Relaxed surfaces of Na3NbSe4 (Fdd2)

Miller indices refer to the conventional cell with roughly a = 27.9 Å, b = 29.5 Å, c = 8.2 Å. A slab's termination, or an adsorbate's site, needn't be the most stable one. Unless it was free, the lattice is the bulk crystal's, which may come from another functional.

A (110) slab (48 Na, 16 Nb and 64 Se atoms), relaxed in r2SCAN+rVV10 with the first 78 atoms held:
128
Lattice="8.1988 0 0 0 20.3571 0 0 0 35.3969" pbc="T T F"
Na 4.757 4.964 11.696
Se 6.971 16.577 12.01
Se 2.727 2.722 12.085
Se 6.193 7.543 12.463
Se 2.046 7.427 12.583
Na 0.111 9.653 12.616
Na 4.092 9.653 12.616
Se 2.046 11.878 12.649
Na 2.042 19.831 12.616
Na 6.26 19.831 12.616
Se 6.193 11.763 12.769
Se 2.727 16.584 13.147
Se 6.971 2.729 13.222
Na 4.757 14.342 13.536
Na 0.952 4.788 13.592
Na 4.314 2.397 14.532
Na 0.155 16.718 14.596
Nb 5.702 7.012 14.737
Se 4.143 19.875 14.731
Se 4.052 5.268 14.809
Se 8.195 19.75 14.84
Nb 1.649 12.166 14.994
Nb 3.652 17.577 15.144
Nb 7.798 1.719 15.249
Se 8.177 13.845 15.414
Na 2.204 7.515 15.622
Na 6.364 11.416 15.634
Se 7.721 6.315 15.804
Se 4.777 8.955 15.832
Se 5.671 16.475 15.785
Se 0.822 10.09 15.898
Se 1.655 2.73 15.996
Se 3.705 12.86 16.042
Se 6.127 2.052 16.948
Se 2.003 17.415 16.881
Na 2.708 0.151 17.346
Na 7.101 18.606 17.424
Na 3.946 4.356 17.575
Na 1.896 14.605 17.649
Na 5.995 14.353 17.748
Na 8.045 4.245 17.822
Na 3.002 10.352 17.973
Na 6.807 8.451 18.051
Se 2.028 6.549 18.449
Se 6.102 11.543 18.516
Se 5.755 5.871 19.401
Se 7.804 16.099 19.355
Se 4.922 18.868 19.499
Se 3.622 2.286 19.593
Se 1.572 12.483 19.612
Se 0.677 20.003 19.565
Na 6.304 1.086 19.775
Na 2.265 17.543 19.763
Se 4.077 15.113 19.983
Nb 3.699 6.882 20.148
Nb 7.751 11.381 20.253
Nb 5.748 16.792 20.403
Se 8.152 3.333 20.588
Se 4.096 9.208 20.557
Nb 1.602 1.589 20.66
Se 0.044 9.083 20.666
Na 4.254 12.24 20.801
Na 0.215 6.204 20.865
Na 5.052 3.813 21.805
Na 0.658 14.616 21.861
Se 2.872 5.872 22.175
Se 6.826 12.374 22.25
Se 2.094 17.195 22.628
Se 6.145 17.08 22.747
Se 6.145 1.174 22.814
Na 2.161 9.127 22.781
Na 6.141 9.127 22.781
Na 4.21 19.305 22.781
Na 8.191 19.305 22.781
Se 2.094 1.058 22.934
Se 6.826 5.879 23.312
Se 2.872 12.382 23.387
Na 0.658 3.637 23.701
Na 2.227 4.58 8.001
Se 2.001 1.789 8.246
Na 6.171 14.731 8.176
Se 6.072 17.542 8.238
Na 6.205 0.098 8.545
Na 2.177 19.261 8.513
Se 3.809 6.505 9.236
Se 1.527 16.536 9.189
Se 5.57 2.84 9.323
Se 0.802 9.15 9.349
Se 7.856 12.863 9.39
Na 6.426 7.775 9.485
Se 4.875 10.246 9.476
Na 2.3 11.593 9.62
Se 0.071 5.397 9.799
Nb 7.752 17.599 9.989
Nb 3.599 1.742 10.066
Nb 1.7 7.133 10.235
Se 4.137 13.963 10.164
Nb 5.791 12.203 10.453
Se 0.049 19.912 10.484
Na 0.098 2.611 10.583
Na 4.232 16.815 10.626
Se 4.139 19.799 10.561
Na 0.922 14.438 11.595
Na 5.021 14.52 23.802
Na 4.198 5.99 24.814
Se 0.039 9.159 24.836
Na 0.132 12.143 24.771
Se 4.148 9.046 24.913
Nb 1.692 16.755 24.944
Nb 5.8 1.468 25.162
Se 0.037 14.996 25.233
Nb 7.698 6.859 25.331
Nb 3.652 11.359 25.408
Se 4.171 3.204 25.598
Na 6.399 17.365 25.777
Na 2.327 0.826 25.912
Se 0.775 18.712 25.921
Se 3.757 16.095 26.007
Se 4.902 19.808 26.048
Se 1.47 5.761 26.074
Se 7.909 2.096 26.161
Se 5.627 12.422 26.208
Na 2.106 8.503 26.852
Na 6.276 9.698 26.884
Se 6.1 6.812 27.151
Se 1.972 11.416 27.159
Na 2.072 14.227 27.221
Na 6.327 4.021 27.396

A (110) slab (48 Na, 16 Nb and 64 Se atoms), relaxed in r2SCAN+rVV10:
128
Lattice="8.1988 0 0 0 20.3571 0 0 0 35.3969" pbc="T T F"
Na 6.05 5.052 7.981
Na 6.506 14.85 8.155
Se 2.102 1.822 8.259
Se 6.022 17.591 8.298
Na 6.198 0.035 8.632
Na 2.144 19.287 8.661
Se 3.926 6.526 9.079
Se 5.736 2.707 9.349
Se 0.985 9.212 9.277
Se 7.998 12.804 9.291
Se 1.416 16.49 9.256
Se 4.942 10.273 9.512
Na 2.455 11.723 9.572
Na 6.554 7.984 9.672
Se 0.1 5.511 9.796
Se 4.329 14.019 10.003
Nb 3.627 1.796 10.079
Nb 1.846 7.167 10.11
Nb 7.678 17.6 10.08
Nb 5.929 12.256 10.382
Na 0.208 2.624 10.49
Na 4.127 16.863 10.595
Se 0.032 19.884 10.632
Se 4.093 19.865 10.712
Na 4.482 5.324 11.784
Na 0.513 14.252 11.869
Se 2.71 2.922 12
Se 6.778 16.52 12.029
Se 2.258 7.467 12.476
Se 6.394 7.568 12.51
Na 0.329 9.741 12.482
Na 4.313 9.733 12.562
Se 2.298 12.016 12.6
Se 6.405 11.945 12.722
Na 6.254 19.806 12.787
Na 2.05 20.034 12.826
Na 0.384 5.231 13.08
Se 2.716 16.619 13.143
Se 7.022 2.66 13.155
Na 4.601 14.266 13.359
Na 4.357 2.448 14.455
Na 0.172 16.77 14.58
Se 4.194 5.313 14.833
Nb 5.804 7.079 14.78
Se 4.179 19.897 14.832
Nb 1.78 12.217 14.942
Se 0.032 19.772 14.96
Nb 3.681 17.573 15.148
Nb 7.856 1.776 15.242
Se 0.106 13.889 15.375
Na 2.286 7.476 15.581
Na 6.48 11.443 15.59
Se 4.822 9.023 15.822
Se 0.934 10.115 15.751
Se 5.702 16.464 15.758
Se 1.724 2.778 15.932
Se 7.795 6.371 15.873
Se 3.802 12.878 16.058
Se 6.199 2.155 16.936
Se 2.063 17.381 16.906
Na 2.553 0.154 17.254
Na 7.094 18.573 17.469
Na 4.057 4.342 17.569
Na 6.075 14.372 17.731
Na 1.975 14.586 17.666
Na 8.157 4.259 17.828
Na 2.994 10.385 17.928
Na 6.653 8.447 18.143
Se 2.1 6.446 18.461
Se 6.162 11.578 18.491
Se 7.902 16.08 19.339
Se 3.696 2.23 19.524
Se 5.823 5.823 19.465
Se 1.603 12.494 19.639
Se 5.034 18.843 19.646
Se 0.723 19.935 19.575
Na 6.386 1.125 19.816
Na 2.381 17.515 19.807
Se 4.205 15.069 20.022
Nb 3.756 6.825 20.155
Nb 7.78 11.385 20.248
Se 4.131 9.186 20.437
Nb 5.88 16.741 20.454
Nb 1.705 1.522 20.617
Se 0.094 3.288 20.564
Se 0.079 9.061 20.565
Na 4.271 12.188 20.817
Na 0.257 6.153 20.942
Na 0.502 14.692 22.038
Se 2.923 5.941 22.242
Na 4.484 3.37 22.316
Se 6.815 12.339 22.254
Na 6.15 8.924 22.571
Na 2.154 9.152 22.61
Se 2.306 17.013 22.675
Se 6.397 16.942 22.797
Na 0.213 19.225 22.835
Se 2.295 1.033 22.887
Se 6.358 1.134 22.921
Na 4.429 19.217 22.915
Se 6.809 5.679 23.397
Se 2.678 12.438 23.367
Na 4.613 14.706 23.528
Na 0.383 3.277 23.613
Se 8.192 9.093 24.685
Se 4.131 9.075 24.765
Na 0.028 12.095 24.802
Na 4.308 5.977 24.907
Nb 1.829 16.702 25.015
Nb 5.946 1.434 25.287
Nb 7.727 6.805 25.318
Nb 3.578 11.358 25.317
Se 0.23 14.939 25.394
Se 4.2 3.09 25.601
Na 2.455 0.617 25.725
Na 6.554 17.235 25.825
Se 0.843 18.685 25.885
Se 1.636 5.894 26.048
Se 5.515 12.468 26.141
Se 3.899 16.154 26.106
Se 5.085 19.746 26.12
Se 8.025 2.075 26.318
Na 6.243 9.671 26.736
Na 2.099 8.566 26.765
Se 6.201 6.779 27.138
Se 1.923 11.367 27.099
Na 2.407 14.109 27.242
Na 1.951 3.549 27.416

A (010) slab (24 Na, 8 Nb and 32 Se atoms), relaxed in r2SCAN+rVV10 with the first 31 atoms held:
64
Lattice="8.1988 0 0 -4.0994 14.0179 0 0 0 30.1002" pbc="T T F"
Se 2.046 1.557 11.776
Se 6.193 1.564 11.942
Se -0.022 4.916 12.253
Na 2.265 10.616 12.567
Nb 1.649 3.455 13.181
Na 1.896 7.06 13.241
Se -0.395 9.325 13.333
Na 0.111 0 13.366
Na 4.092 0 13.366
Se 3.705 4.693 13.4
Na 5.995 6.958 13.492
Nb -2.451 10.563 13.551
Na 6.364 3.402 14.166
Se 4.077 9.102 14.48
Se 2.094 12.454 14.791
Se -2.053 12.461 14.957
Se 0.822 2.681 15.309
Se 4.777 1.851 16.087
Se 6.102 5.58 16.058
Se 1.572 7.022 16.131
Na 0.658 10.122 16.133
Na 3.002 4.367 16.548
Nb 1.602 13.737 16.742
Na 2.204 0.708 16.987
Na 4.254 7.717 17.127
Nb -0.448 6.728 17.372
Na -3.147 11.376 17.566
Se 7.721 0.013 17.982
Na 6.807 3.113 17.98
Se -1.372 8.86 18.027
Se -0.047 12.589 18.056
Se 4.084 8.703 7.463
Se 4.217 1.479 8.577
Se 2.665 5.18 8.606
Se 7.858 0.031 8.704
Na 3.026 10.952 9.032
Na 1.388 2.527 9.055
Nb 3.607 7.304 9.278
Na 0.209 6.247 9.694
Na -1.786 13.393 9.791
Nb 5.798 0.319 9.924
Na -1.023 9.526 10.436
Se 5.674 6.92 10.515
Se 0.747 12.178 10.545
Na 4.534 3.83 10.597
Se 1.903 8.444 10.621
Se -3.229 11.351 11.412
Se 2.824 9.608 18.76
Se 4.168 5.211 19.038
Se 0.008 5.507 19.395
Se 2.118 1.873 19.862
Na 0.217 10.443 19.973
Na 5.884 7.138 20.44
Na 2.386 6.893 20.566
Se -2.475 11.675 20.612
Nb 3.791 3.448 20.651
Na 0.049 13.858 20.71
Na 3.828 13.934 20.836
Nb 3.694 10.405 20.897
Se 5.913 2.289 21
Na 0.346 3.551 21.539
Se 1.994 11.818 21.852
Se 4.104 8.498 22.267
Se 2.941 4.489 22.587

A (100) slab (24 Na, 8 Nb and 32 Se atoms), relaxed in r2SCAN+rVV10 with the first 26 atoms held:
64
Lattice="8.1988 0 0 -4.0994 14.7618 0 0 0 29.1324" pbc="T T F"
Na 5.052 4.199 11.903
Se 0.822 12.819 11.942
Na -1.392 10.148 12.374
Nb 5.748 0.185 12.717
Na -1.835 13.962 12.663
Nb 3.699 7.566 12.815
Na 0.215 6.581 12.868
Na 0.658 2.767 13.157
Se 2.872 5.438 13.59
Na 3.002 11.58 13.628
Se 3.705 14.728 13.954
Se 4.077 1.113 14.178
Se 6.826 4.66 14.419
Se 0.044 8.805 14.706
Se 4.096 8.972 14.713
Se -2.097 12.07 14.841
Na 4.254 3.76 15.562
Nb -0.448 10.756 15.99
Na -2.203 14.636 16.219
Na 5.995 0.126 16.321
Se 1.572 2.765 16.257
Na 2.161 7.381 16.27
Na 6.141 7.381 16.27
Se 1.572 11.997 16.283
Nb -0.448 4.006 16.551
Na 4.254 11.002 16.978
Se 0.799 2.547 7.548
Se -2.046 13.396 7.72
Se 4.019 10.127 7.822
Na 6.425 3.511 8.576
Nb -2.543 11.431 8.97
Se 3.787 4.7 9.08
Na 3.976 7.645 9.262
Se -0.508 10.206 9.345
Na 0.298 0.114 9.486
Nb 1.735 3.47 9.505
Na -0.124 14.514 9.546
Na -0.113 7.467 9.566
Na 2.212 11.066 9.905
Se -0.007 4.808 10.558
Se 6.152 1.536 10.768
Se 2.26 1.65 10.997
Se 4.712 12.122 11.123
Se 2.026 8.513 11.375
Se 5.762 7.347 11.596
Se 6.135 2.737 17.791
Se 4.087 5.933 17.85
Se 0.085 5.976 17.811
Se -1.359 10.011 18.097
Se 3.898 0.063 18.466
Se 4.215 13.514 18.471
Na 2.153 3.869 19.108
Se 2.653 9.47 19.094
Na 0.564 12.049 19.181
Na 6.248 5.088 19.677
Na 6.767 0.774 19.825
Nb 3.597 7.335 19.79
Nb -2.138 14.382 19.841
Na 0.126 8.134 19.929
Na 5.042 10.671 20.413
Se 1.179 1.643 20.856
Se 5.63 7.642 21.036
Se 2.046 6.166 21.135
Se -1.46 12.745 21.436

A (311) slab (48 Na, 16 Nb and 64 Se atoms), relaxed in r2SCAN+rVV10 with the first 48 atoms held:
128
Lattice="15.3204 0 0 -3.2907 18.3554 0 0 0 27.9679" pbc="T T F"
Se -0.851 17.833 11.666
Se 10.097 18.217 11.676
Se 13.2 8.432 12.123
Se 2.664 8.99 12.063
Na 0.069 14.887 12.079
Se 12.168 14.532 12.163
Na 2.694 5.886 12.287
Na 12.498 11.571 12.328
Na 14.194 2.619 12.515
Se 0.05 11.898 12.655
Se 9.997 10.142 12.771
Na 10.145 3.836 12.859
Nb 3.75 16.635 12.887
Se 3.479 3.04 13.034
Nb 8.29 11.818 12.975
Se 6.022 15.897 13.213
Se -0.112 5.286 13.259
Na 12.194 17.304 13.443
Se 6.701 0.541 13.645
Se 5.539 6.618 13.657
Se 6.279 10.807 13.767
Na 6.177 3.712 13.887
Na 9.923 0.399 13.982
Na 0.296 8.963 13.985
Na 4.34 13.072 14.023
Se 2.289 15.189 14.117
Se 10.324 6.465 14.197
Na 3.721 0.104 14.362
Na 7.956 8.365 14.49
Se 8.945 13.513 14.525
Se 12.143 2.359 14.619
Na 4.09 9.125 14.625
Na 11.75 8.969 14.757
Se -1.233 15.805 15.043
Se 0.555 1.35 15.166
Na 1.802 4.006 15.252
Na 0.291 13.208 15.281
Na 11.643 14.243 15.33
Se 8.621 3.169 15.38
Na 13.129 5.095 15.444
Se 9.866 16.945 15.364
Se 2.337 6.972 15.451
Se 13.108 11.583 15.504
Nb 13.604 0.905 15.84
Na 7.268 15.54 15.847
Se 2.277 11.131 15.88
Nb 9.446 5.299 16.12
Se -1.381 7.843 16.272
Na -0.614 12.406 7.79
Se 12.653 1.399 8.179
Se 11.057 15.393 8.567
Na 13.867 3.833 8.835
Na 5.891 4.084 8.909
Se 1.232 10.641 8.903
Se -0.521 14.772 9.207
Se 7.495 16.579 9.228
Na 2.294 8.024 9.326
Se 12.29 11.695 9.281
Se 4.604 1.7 9.36
Se -0.116 6.511 9.39
Na 0.831 17.255 9.354
Na 11.784 18.281 9.374
Na -1.2 9.367 9.646
Nb 12.551 14.112 9.814
Se 4.424 6.251 9.883
Na 9.619 10.798 9.873
Nb 11.644 0.277 10.043
Se 0.872 2.657 10.16
Na 5.665 14.839 10.488
Se 3.28 16.499 10.543
Se 7.636 8.327 10.625
Na 7.137 1.066 10.783
Se 7.8 12.747 10.808
Se 12.088 4.869 10.928
Na 5.477 10.338 11.04
Nb 2.873 1.775 11.072
Se 9.915 1.538 11.172
Se 7.636 4.469 11.199
Nb 1.831 11.102 11.219
Se 3.634 12.631 11.182
Na 9.364 15.385 11.225
Nb 13.97 6.252 11.441
Nb 6.318 6.46 11.365
Na 10.296 7.225 11.427
Na 7.781 11.775 16.537
Se 4.408 3.382 16.567
Na 4.817 6.24 16.669
Se 5.608 17.862 16.653
Na 6.671 1.404 16.783
Se 5.267 13.478 16.857
Na 3.194 15.891 16.992
Se 7.613 6.423 17.11
Se 9.995 9.651 17.084
Nb 0.599 6.842 17.153
Se 1.047 17.984 17.247
Na 10.718 1.911 17.265
Se 5.571 9.542 17.295
Nb -0.483 16.133 17.305
Nb 4.077 11.472 17.435
Nb 11.712 11.362 17.475
Se 0.11 4.563 17.6
Se 11.137 5.024 17.835
Na 1.224 1.202 17.998
Se 10.667 13.427 18.003
Se 0.619 14.134 18.069
Se 13.447 1.289 18.177
Na 0.419 10.729 18.168
Na 10.131 16.673 18.318
Na 12.147 7.893 18.439
Na 7.886 8.674 18.693
Se -2.25 16.658 18.842
Nb 4.592 3.571 18.972
Nb 5.975 17.428 19.017
Se 7.563 15.616 19.159
Se 0.976 7.952 19.266
Na 3.696 8.621 19.374
Se 13.06 10.719 19.357
Na -2.022 13.774 19.382
Na 9.044 3.747 19.486
Se 6.595 2.453 19.625
Se 4.606 5.891 19.638
Se 3.262 11.601 19.665
Na 5.085 14.081 19.752
Se 3.868 16.649 19.924
Se 10.09 1.048 20.042
Na 1.728 5.154 19.995
Na 4.878 0.147 20.053
Se 2.792 2.425 20.095

A (111) slab (48 Na, 16 Nb and 64 Se atoms), relaxed in r2SCAN+rVV10 with the first 74 atoms held:
128
Lattice="14.605 0 0 1.1506 15.2772 0 0 0 31.8438" pbc="T T F"
Na 1.211 3.916 11.646
Se 13.789 12.615 11.704
Na 4.552 8.604 11.761
Se 9.838 12.585 11.93
Na 8.545 15.19 12.118
Na 0.002 0.002 12.272
Na 10.681 2.792 12.545
Se 2.59 6.417 12.539
Se 7.449 2.789 12.551
Na 12.008 10.374 12.758
Nb 8.273 10.99 12.809
Nb 0.97 11.599 12.972
Se 13.247 4.646 13.056
Se 9.367 8.891 13.111
Na 11.083 6.567 13.195
Na 4.705 12.159 13.233
Se 5.765 15.068 13.194
Na 4.499 3.03 13.265
Na 11.855 14.191 13.251
Na 14.599 7.052 13.991
Se 1.587 2.328 14.11
Se 12.516 0.972 14.163
Na 7.271 7.105 14.283
Se 2.064 13.27 14.278
Se 14.726 9.923 14.445
Nb 13.886 2.886 14.558
Nb 3.523 6.795 14.724
Se 4.499 9 14.716
Se 7.424 11.711 14.922
Se 8.742 0.423 15.014
Se 9.645 4.858 15.169
Se 5.234 5.202 15.245
Na 7.363 3.037 15.484
Na 3.78 15.244 15.508
Se 11.801 12.377 15.616
Se 12.027 7.858 15.78
Na 7.297 14.427 15.957
Na 14.574 14.236 16.184
Se 4.793 1.702 16.343
Se 1.759 6.588 16.352
Na 2.269 9.78 16.599
Nb 10.156 6.653 16.694
Nb 10.826 14.285 16.721
Na 2.228 3.564 16.823
Se 13.601 3.564 16.83
Se 8.222 8.051 16.909
Na 9.571 10.763 16.861
Na 6.004 10.137 16.965
Na 13.307 10.271 17.001
Se 4.725 12.838 17.107
Na 10.651 3 17.329
Na 13.547 6.274 17.885
Se 11.386 0.13 17.966
Na 6.154 6.12 17.975
Se 0.92 12.108 17.991
Se 1.191 0.467 18.071
Se 9.061 13.655 18.235
Se 7.739 3.188 18.411
Nb 5.433 2.481 18.522
Nb 2.854 13.428 18.5
Se 4.185 8.714 18.808
Se 10.767 5.844 18.88
Se 14.839 8.628 19.019
Se 4.063 4.338 19.132
Na 13.515 1.889 19.25
Se 11.487 10.588 19.308
Na 2.251 6.577 19.365
Se 7.537 10.558 19.534
Na 6.244 13.163 19.722
Na 13.457 13.252 19.876
Na 8.38 0.766 20.149
Se 14.894 4.39 20.143
Se 5.148 0.762 20.155
Na 9.706 8.348 20.361
Se 10.966 2.225 7.313
Se 12.206 6.722 7.648
Na 9.99 4.88 7.912
Se 14.297 14.381 8.059
Se 14.248 9.984 8.314
Na 5.143 2.27 8.382
Se 7.272 3.956 8.559
Na 0.999 0.738 8.77
Na 8.557 1.423 8.858
Se 10.373 10.038 8.92
Nb 12.066 1.022 9.037
Nb 12.371 8.684 9
Na 12.307 12.345 9.228
Na 1.141 12.232 9.448
Se 7.162 14.977 9.433
Na 8.258 12.189 9.515
Se 13.759 2.369 10.135
Na 12.77 5.184 10.076
Se 3.398 13.981 10.312
Se 3.322 2.379 10.461
Na 8.65 8.155 10.453
Se 10.41 0.342 10.667
Na 0.91 8.516 10.735
Nb 4.067 0.11 10.876
Nb 7.707 4.528 10.889
Se 10.004 5.233 10.855
Se 6.494 10.706 11.186
Se 12.825 7.951 11.292
Se 2.57 10.646 11.432
Se 6.413 6.421 11.452
Nb 5.919 8.985 20.482
Se 10.832 2.678 20.629
Na 8.779 4.647 20.635
Nb 13.202 9.45 20.598
Na 2.367 10.298 20.719
Na 2.182 1.014 20.832
Na 9.696 12.162 20.799
Se 3.456 13.152 20.773
Se 7.002 6.828 20.919
Se 13.794 0.194 21.568
Na 12.425 4.857 21.621
Se 11.176 14.278 21.846
Se 12.125 7.753 21.913
Na 4.726 5.124 21.95
Nb 11.535 0.855 22.142
Se 14.343 10.905 22.077
Nb 1.264 4.797 22.339
Se 2.466 6.889 22.281
Se 4.986 9.891 22.397
Se 2.703 2.976 22.949
Na 14.595 7.949 23.44
Na 14.401 2.009 23.872
Se 14.136 4.975 23.972
Se 11.518 1.678 24.326

A (511) slab (72 Na, 24 Nb and 96 Se atoms), relaxed in r2SCAN+rVV10 with the first 102 atoms held:
192
Lattice="15.3204 0 0 -5.4846 24.2188 0 0 0 30.6377" pbc="T T F"
Nb 2.823 2.158 11.658
Na 4.34 13.807 11.676
Se 9.904 1.846 11.765
Na 2.694 6.415 11.784
Nb 10.313 20.253 11.893
Se 6.279 11.55 11.992
Se -1.233 16.708 11.982
Se 9.866 17.892 12.009
Se 1.109 22.747 11.993
Se 8.945 14.359 12.052
Na 3.437 20.864 12.513
Na 11.643 15.267 12.649
Se 13.388 0.429 12.694
Na 0.296 9.818 12.662
Se 2.44 0.054 12.78
Na 14.194 3.308 12.819
Na 10.145 4.573 12.849
Na 7.268 16.652 12.827
Se -0.112 6.077 12.875
Se 5.539 7.465 12.929
Na 0.291 14.252 12.86
Se 3.479 3.845 13.216
Na 4.09 10.135 13.241
Se 5.713 19.138 13.19
Na 7.956 9.365 13.3
Na 11.75 10.016 13.408
Se 10.324 7.452 13.49
Se -2.212 12.734 13.481
Se 1.34 19.181 13.572
Na 6.994 21.877 13.586
Na 6.177 4.709 13.876
Na 3.275 16.935 13.896
Na -2.125 21.523 13.913
Se 2.277 12.39 13.958
Nb -0.408 17.626 14.042
Se 9.974 21.2 14.083
Se 5.355 14.774 14.271
Nb 1.556 23.417 14.26
Se 6.701 1.578 14.431
Se 2.337 8.256 14.578
Na -5.32 24.203 14.632
Na 9.923 1.524 14.793
Se 3.828 22.784 14.76
Se 12.143 3.581 14.921
Na 13.129 6.436 15.039
Na 8.161 13.855 14.95
Na 10.305 18.374 14.98
Na 1.802 5.334 15.125
Na 3.721 1.333 15.234
Se -1.381 9.303 15.156
Se -2.144 18.772 15.216
Se 9.938 11.437 15.301
Nb 4.107 13.056 15.38
Se 0.47 15.808 15.366
Se 8.621 4.555 15.456
Nb 11.767 12.999 15.46
Nb 6.096 18.774 15.545
Nb 9.446 6.802 15.643
Se 11.006 15.283 15.564
Se 0.555 2.739 15.703
Se 5.448 11.1 15.783
Se 7.804 17.1 15.766
Se 0.095 22.324 15.812
Na 4.838 7.934 16.04
Nb 0.63 8.6 16.231
Na 2.146 20.249 16.248
Se 7.71 8.288 16.337
Na 0.501 12.857 16.356
Nb 13.604 2.476 16.466
Se 13.157 0.115 16.582
Se 4.399 4.971 16.565
Se 4.085 17.992 16.564
Se 6.751 20.801 16.624
Se -3.427 23.15 16.555
Na 6.728 3.087 17.085
Na -1.898 16.26 17.234
Na 9.449 21.709 17.222
Se 11.194 6.871 17.266
Se 0.246 6.496 17.352
Na 12 9.75 17.391
Na 7.951 11.015 17.421
Se -2.305 12.519 17.448
Na -1.903 20.694 17.432
Na 5.074 23.094 17.4
Se 3.346 13.908 17.502
Se 9.004 1.362 17.762
Se 1.285 10.287 17.789
Na 1.896 16.577 17.814
Na 5.762 15.807 17.873
Na 9.556 16.458 17.981
Se 4.63 1.404 18.144
Se 8.13 13.894 18.063
Se 10.915 19.176 18.053
Na 10.285 4.101 18.159
Na 3.983 11.151 18.448
Na 1.165 3.747 18.485
Se 0.084 18.833 18.53
Na 1.081 23.377 18.468
Nb -2.602 24.068 18.615
Se 13.265 3.423 18.655
Nb 4.847 5.64 18.832
Se 3.161 21.216 18.843
Se 1.323 10.178 7.202
Se 3.361 16.289 7.455
Na 5.777 14.615 8.105
Na 2.393 7.736 8.33
Na -0.938 8.997 8.373
Se 7.854 12.676 8.623
Se 12.633 0.94 8.927
Na 5.884 3.79 8.925
Se -0.054 6.265 8.885
Na 1.617 14.513 8.851
Na 13.768 3.522 9.006
Se 3.773 12.539 9
Na 5.857 10.471 9.33
Nb 1.882 11.117 9.328
Se 4.381 6.091 9.388
Se 7.64 8.2 9.62
Nb 3.84 17.096 9.645
Se 3.324 19.425 9.753
Se 4.523 1.638 10
Se 6.165 16.687 10.104
Se 0.037 12.43 10.213
Na 6.357 19.733 10.233
Na -3.195 17.968 10.296
Se 8.91 21.242 10.281
Na 9.604 24.169 10.454
Se 0.811 2.784 10.567
Na 10.35 7.741 10.569
Se 12.067 5.194 10.712
Na 12.561 11.848 10.709
Na -1.41 23.112 10.697
Nb 6.286 6.635 10.781
Se 2.514 9.34 10.819
Na 0.859 18.504 10.849
Nb -1.34 6.609 10.886
Nb 8.289 12.345 10.942
Se 5.314 22.354 10.946
Nb 11.647 0.355 11.034
Se 13.258 8.936 10.985
Se 7.557 4.626 11.15
Se 10.026 10.678 11.177
Se -2.684 20.566 11.175
Se 2.419 15.917 11.265
Na 7.075 1.461 11.529
Se 4.766 8.034 18.967
Na 8.498 7.6 19.098
Na 13.128 6.215 19.345
Na 6.016 20.25 19.326
Se 0.187 14.596 19.352
Se 7.032 4.817 19.514
Na 1.878 7.653 19.486
Se 10.046 10.2 19.474
Na 13.459 0.59 19.551
Na 10.852 13.051 19.592
Se -3.491 15.898 19.602
Na -0.751 11.583 19.749
Se 1.16 0.889 19.929
Se -1.615 22.274 19.883
Nb 1.863 19.537 19.968
Nb 9.59 19.529 20.048
Se 8.633 21.714 20.033
Nb 9.455 1.086 20.134
Se 7.827 17.855 20.065
Se -1.582 8.867 20.204
Se 3.134 4.835 20.316
Se 6.445 11.113 20.254
Nb 7.245 13.36 20.267
Na 2.729 14.516 20.365
Se 3.208 17.574 20.515
Se 5.463 23.421 20.457
Na 5.15 2.615 20.639
Na -2.061 18.589 20.569
Se 5.389 14.754 20.86
Nb -1.67 14.957 20.896
Se 10.632 2.934 21.01
Se 10.584 6.619 20.981
Nb 11.44 8.875 20.997
Se 7.334 0.735 21.244
Na -4.125 22.409 21.287
Na 2.996 22.405 21.657
Na 8.687 4.716 21.837
Se -2.361 12.902 21.796
Na 5.767 17.283 21.827
Se 8.959 13.707 21.904
Na 10.208 16.413 21.89
Se 10.912 19.372 22.041
Se 0.976 20.382 22.011
Na 8.83 10.835 22.085
Na 1.162 17.568 22.596
Se -1.354 16.51 22.698
Se 11.223 9.724 23.167
